Relaxed structures: Ima2 Ca2Al2O5(010) on P42/mnm TiO2(101)

1 cell of Ca2Al2O5(010) on 3 of TiO2(101), with [001] along [10-1]; the film is strained by +4.7% and −4.3% in the plane and +0.6% along its normal. The learned potential PET-MAD placed the film on the substrate, for up to three pairs of terminations. DFT then relaxed up to 6 Å on each side of the interface, with the rest of the substrate held and the rest of the film rigid, and the same atoms of each slab alone.

The interface (28 Al, 28 Ca, 166 O and 48 Ti atoms), relaxed in r2SCAN+rVV10:
270
Lattice="0 5.4581 0 -13.7624 0 0 0 0 51.2" pbc="T T F"
O -12.801 1.795 6.52
O -8.214 1.795 6.52
O -3.626 1.795 6.52
O -12.432 4.523 6.521
O -7.845 4.523 6.521
O -3.257 4.523 6.521
Ti -13.534 0.342 7.325
Ti -8.947 0.342 7.325
Ti -4.359 0.342 7.325
Ti -11.697 3.07 7.325
Ti -7.109 3.07 7.325
Ti -2.522 3.07 7.325
O -10.566 1.435 7.965
O -5.978 1.435 7.965
O -1.391 1.435 7.965
O -10.079 4.165 7.966
O -5.492 4.165 7.966
O -0.904 4.165 7.966
O -12.839 0.213 8.997
O -8.252 0.213 8.997
O -3.664 0.213 8.997
O -12.393 2.943 8.998
O -7.805 2.943 8.998
O -3.218 2.943 8.998
Ti -11.362 1.361 9.677
Ti -6.774 1.361 9.677
Ti -2.187 1.361 9.677
Ti -9.282 4.089 9.675
Ti -4.694 4.089 9.675
Ti -0.107 4.089 9.675
O -10.088 2.569 10.466
O -5.501 2.569 10.466
O -0.913 2.569 10.466
O -10.556 5.298 10.466
O -5.969 5.298 10.466
O -1.381 5.298 10.466
O -12.358 1.347 11.435
O -7.771 1.347 11.435
O -3.183 1.347 11.435
O -12.872 4.076 11.437
O -8.284 4.076 11.437
O -3.697 4.076 11.437
Ti -9.175 2.554 12.203
Ti -4.588 2.554 12.203
Ti 0 2.554 12.203
Ti -11.469 5.283 12.203
Ti -6.881 5.283 12.203
Ti -2.294 5.283 12.203
O -10.073 0.998 12.959
O -5.485 0.998 12.959
O -0.898 0.998 12.959
O -10.571 3.727 12.959
O -5.983 3.727 12.959
O -1.396 3.727 12.959
O -12.864 2.507 13.932
O -8.277 2.507 13.932
O -3.689 2.507 13.932
O -12.367 5.237 13.932
O -7.779 5.237 13.932
O -3.192 5.237 13.932
Ti -9.175 0.952 14.689
Ti -4.588 0.952 14.689
Ti 0 0.952 14.689
Ti -11.469 3.681 14.689
Ti -6.881 3.681 14.689
Ti -2.294 3.681 14.689
O -10.571 2.125 15.445
O -5.983 2.125 15.445
O -1.396 2.125 15.445
O -10.073 4.854 15.445
O -5.485 4.854 15.445
O -0.898 4.854 15.445
O -12.864 0.905 16.418
O -8.277 0.905 16.418
O -3.689 0.905 16.418
O -12.367 3.634 16.418
O -7.779 3.634 16.418
O -3.192 3.634 16.418
Ti -11.469 2.078 17.174
Ti -6.881 2.078 17.174
Ti -2.294 2.078 17.174
Ti -9.175 4.807 17.174
Ti -4.588 4.807 17.174
Ti 0 4.807 17.174
O -10.571 0.522 17.931
O -5.983 0.522 17.931
O -1.396 0.522 17.931
O -10.073 3.251 17.931
O -5.485 3.251 17.931
O -0.898 3.251 17.931
O -12.367 2.032 18.904
O -7.779 2.032 18.904
O -3.192 2.032 18.904
O -12.864 4.761 18.904
O -8.277 4.761 18.904
O -3.689 4.761 18.904
Ti -11.469 0.476 19.66
Ti -6.881 0.476 19.66
Ti -2.294 0.476 19.66
Ti -9.175 3.205 19.66
Ti -4.588 3.205 19.66
Ti 0 3.205 19.66
O -0.864 1.631 20.396
O -10.097 1.666 20.421
O -5.518 1.654 20.401
O -6.024 4.379 20.418
O -1.425 4.378 20.388
O -10.57 4.387 20.455
O -12.351 0.424 21.397
O -7.816 0.439 21.398
O -3.217 0.472 21.364
O -12.856 3.163 21.4
O -8.307 3.166 21.407
O -3.746 3.182 21.375
Ti -13.637 1.532 22.148
Ti -4.712 1.561 22.144
Ti -6.948 4.385 22.115
Ti -2.367 4.422 22.061
Ti -9.232 1.621 22.227
Ti -11.429 4.271 22.19
O -1.406 2.768 22.709
O -0.888 0.008 22.83
O -5.506 0.023 22.86
O -6.046 2.767 22.899
O -10.148 0.087 22.974
O -10.602 2.788 22.964
O -3.788 1.595 23.829
O -3.191 4.296 23.815
O -12.843 1.551 23.932
O -8.338 1.622 23.888
O -12.438 4.272 23.936
O -7.828 4.301 23.896
Ti -2.297 2.599 24.218
Ti -6.854 2.695 24.572
Ti -0.128 5.162 24.623
Ti -9.167 5.328 24.692
Ti -4.556 5.357 24.718
Ti -11.503 2.612 24.833
O -1.425 1.196 25.029
O -5.982 1.188 25.265
O -1.099 3.687 25.39
O -10.217 3.976 25.427
O -5.566 3.985 25.371
O -10.52 1.263 25.74
Al -0.338 1.996 26.225
O -3.551 0.185 26.303
O -8.291 0.299 26.291
O -13.423 0.27 26.422
O -12.556 2.87 26.406
O -7.773 2.577 26.597
Al -6.509 1.369 26.979
Al -9.377 1.647 27.087
Ca -11.508 4.765 27.176
O -4.975 2.119 27.442
Al -3.319 1.607 27.536
O -1.546 2.068 27.525
Ca -1.614 4.656 27.465
Ca -4.865 4.286 27.627
Ca -8.296 4.281 27.802
O -9.955 2.944 28.294
O -6.579 0.227 28.358
O -9.839 0.451 28.559
O -3.296 0.541 28.9
O -3.274 3.361 28.894
O -6.731 3.049 29.354
O -11.915 4.777 29.626
Ca -11.474 2.083 29.713
O -1.133 4.831 29.707
Ca -1.694 1.995 29.945
Al -6.604 4.696 29.858
Ca -4.802 1.949 30.093
Ca -8.462 1.958 30.173
Al -3.061 4.734 30.175
Al -10.12 4.921 30.156
Al -13.413 4.501 30.493
O -8.201 5.048 30.452
O -5.079 4.971 30.553
O -13.393 2.729 30.85
O -10.174 3.453 31.311
O -10.304 0.775 31.412
O -2.876 0.663 31.503
O -2.912 3.415 31.482
O -13.436 0.023 32.007
Al -13.438 1.781 32.385
O -8.07 2.132 32.464
O -5.041 2.128 32.465
Ca -8.524 4.727 32.665
Ca -4.588 4.712 32.664
Al -9.996 2.039 32.801
Al -3.116 2.039 32.802
Ca -11.469 4.71 32.938
Ca -1.643 4.727 32.938
O -11.923 2.131 33.137
O -1.19 2.132 33.138
Al -6.556 1.781 33.219
O -6.555 0.023 33.597
O -9.824 0.675 34.139
O -3.291 0.673 34.138
O -9.823 3.404 34.174
O -3.289 3.402 34.176
O -6.554 2.752 34.718
Al -6.557 4.51 35.096
O -11.922 4.857 35.176
O -1.189 4.862 35.175
Ca -11.47 1.983 35.376
Ca -1.643 1.998 35.377
Al -9.998 4.768 35.514
Al -3.115 4.768 35.513
Ca -8.524 1.998 35.65
Ca -4.588 1.981 35.649
O -8.071 4.861 35.849
O -5.042 4.86 35.848
Al -13.437 4.51 35.93
O -13.436 2.752 36.308
O -10.172 3.402 36.849
O -10.171 0.673 36.887
O -2.942 0.675 36.886
O -2.943 3.404 36.85
O -13.436 0.023 37.429
Al -13.438 1.781 37.807
O -8.07 2.132 37.886
O -5.041 2.128 37.888
Ca -8.524 4.727 38.088
Ca -4.588 4.712 38.087
Al -9.996 2.039 38.224
Al -3.116 2.039 38.225
Ca -11.469 4.71 38.361
Ca -1.643 4.727 38.361
Al -6.556 1.781 38.641
O -11.923 2.131 38.559
O -1.19 2.132 38.56
O -6.555 0.023 39.019
O -9.816 0.665 39.531
O -3.297 0.663 39.53
O -9.809 3.396 39.629
O -3.304 3.395 39.628
O -6.557 2.756 40.163
Al -6.556 4.528 40.545
O -11.934 4.791 40.594
O -1.173 4.795 40.591
Ca -11.517 2.06 40.791
Ca -1.597 2.062 40.792
Al -9.992 4.781 40.939
Al -3.119 4.78 40.939
Ca -8.544 2.006 41.122
Ca -4.565 2.006 41.121
O -8.068 4.887 41.32
O -5.044 4.887 41.319
Al -13.436 4.542 41.409
O -13.439 2.801 41.86
O -10.258 0.694 42.142
O -2.855 0.696 42.142
O -10.15 3.376 42.387
O -2.96 3.381 42.379
O -13.438 0.08 42.93
Al -13.439 1.845 43.389
O -8.075 2.214 43.529
O -5.017 2.209 43.539
Al -10.145 1.725 43.597
Al -2.971 1.719 43.602
Ca -8.423 4.574 43.619
Ca -4.684 4.569 43.615
Ca -11.507 4.59 43.832
Ca -1.602 4.584 43.831
Al -6.549 1.55 44.014
O -11.876 2.247 44.08
O -1.24 2.245 44.082
O -6.552 5.373 44.403
O -9.937 0.349 44.693
O -3.171 0.339 44.694

The strained slab of Ima2 Ca2Al2O5(010) alone (28 Al, 28 Ca and 70 O atoms), relaxed in r2SCAN+rVV10:
126
Lattice="0 5.4581 0 -13.7624 0 0 0 0 32" pbc="T T F"
O -3.215 5.166 6.787
O -10.155 0.262 6.855
O -13.596 5.435 7.083
O -7.972 2.055 7.349
Al -0.223 1.551 7.438
O -4.977 1.929 7.396
O -1.847 2.084 7.397
Ca -8.561 4.34 7.547
Al -3.366 1.2 7.633
Ca -4.696 4.119 7.844
Ca -11.791 4.5 7.846
Al -9.59 1.523 7.88
Ca -1.554 4.266 7.94
Al -6.504 1.587 8.15
O -13.112 2.615 8.438
O -10.133 3.062 8.593
O -6.643 5.308 8.558
O -3.384 0.669 9.342
O -9.622 0.61 9.41
O -3.255 3.43 9.412
O -6.535 2.67 9.62
Al -6.606 4.431 10.121
Ca -11.628 2.062 10.172
O -11.882 4.915 10.213
O -1.139 4.98 10.199
Ca -1.68 1.997 10.386
Al -3.098 4.791 10.611
Al -10.056 4.906 10.728
Ca -4.587 2.043 10.758
Ca -8.521 2.129 10.786
O -8.151 4.545 10.905
Al -13.427 4.551 10.997
O -5.168 4.814 10.986
O -13.441 2.798 11.423
O -10.252 3.393 11.839
O -10.138 0.689 12.043
O -2.948 0.69 11.988
O -2.917 3.436 11.994
O -13.438 0.036 12.539
Al -13.44 1.794 12.917
O -8.072 2.146 12.996
O -5.043 2.142 12.997
Ca -8.527 4.74 13.198
Ca -4.591 4.726 13.197
Al -9.999 2.052 13.334
Al -3.119 2.052 13.335
Ca -11.471 4.724 13.47
Ca -1.645 4.741 13.471
O -11.925 2.144 13.669
O -1.192 2.145 13.67
Al -6.558 1.795 13.751
O -6.557 0.036 14.129
O -9.827 0.688 14.671
O -3.293 0.686 14.67
O -9.825 3.417 14.707
O -3.292 3.416 14.708
O -6.557 2.766 15.25
Al -6.559 4.523 15.628
O -11.924 4.871 15.709
O -1.191 4.875 15.707
Ca -11.472 1.997 15.908
Ca -1.645 2.011 15.909
Al -10 4.781 16.046
Al -3.118 4.781 16.045
Ca -8.526 2.011 16.182
Ca -4.59 1.995 16.182
O -8.073 4.874 16.381
O -5.044 4.873 16.38
Al -13.439 4.524 16.462
O -13.438 2.766 16.84
O -10.173 0.687 17.419
O -2.944 0.688 17.418
O -10.174 3.415 17.381
O -2.946 3.417 17.383
O -13.438 0.036 17.962
Al -13.44 1.794 18.339
O -8.072 2.146 18.418
O -5.043 2.142 18.42
Ca -8.527 4.74 18.62
Ca -4.591 4.726 18.619
Al -9.999 2.052 18.756
Al -3.119 2.052 18.757
Ca -11.471 4.724 18.893
Ca -1.645 4.741 18.893
O -11.925 2.144 19.091
O -1.192 2.145 19.092
Al -6.558 1.795 19.173
O -6.557 0.036 19.551
O -9.818 0.678 20.063
O -3.299 0.676 20.062
O -9.811 3.409 20.162
O -3.306 3.408 20.16
O -6.559 2.769 20.695
Al -6.558 4.541 21.078
O -11.937 4.805 21.126
O -1.176 4.808 21.123
Ca -11.519 2.073 21.323
Ca -1.599 2.076 21.324
Al -9.994 4.795 21.471
Al -3.121 4.794 21.471
Ca -8.546 2.02 21.654
Ca -4.567 2.019 21.653
Al -13.439 4.556 21.942
O -8.07 4.901 21.852
O -5.047 4.9 21.851
O -13.441 2.815 22.392
O -10.26 0.708 22.675
O -2.857 0.709 22.674
O -10.152 3.39 22.919
O -2.963 3.394 22.911
O -13.44 0.093 23.462
Al -13.441 1.858 23.921
Al -10.148 1.739 24.13
Al -2.973 1.732 24.134
O -8.077 2.228 24.061
O -5.019 2.223 24.071
Ca -4.686 4.582 24.148
Ca -8.425 4.587 24.151
Ca -11.509 4.604 24.364
Ca -1.604 4.598 24.363
Al -6.551 1.564 24.547
O -11.879 2.26 24.612
O -1.242 2.259 24.614
O -6.555 5.386 24.935
O -9.94 0.362 25.225
O -3.174 0.352 25.226
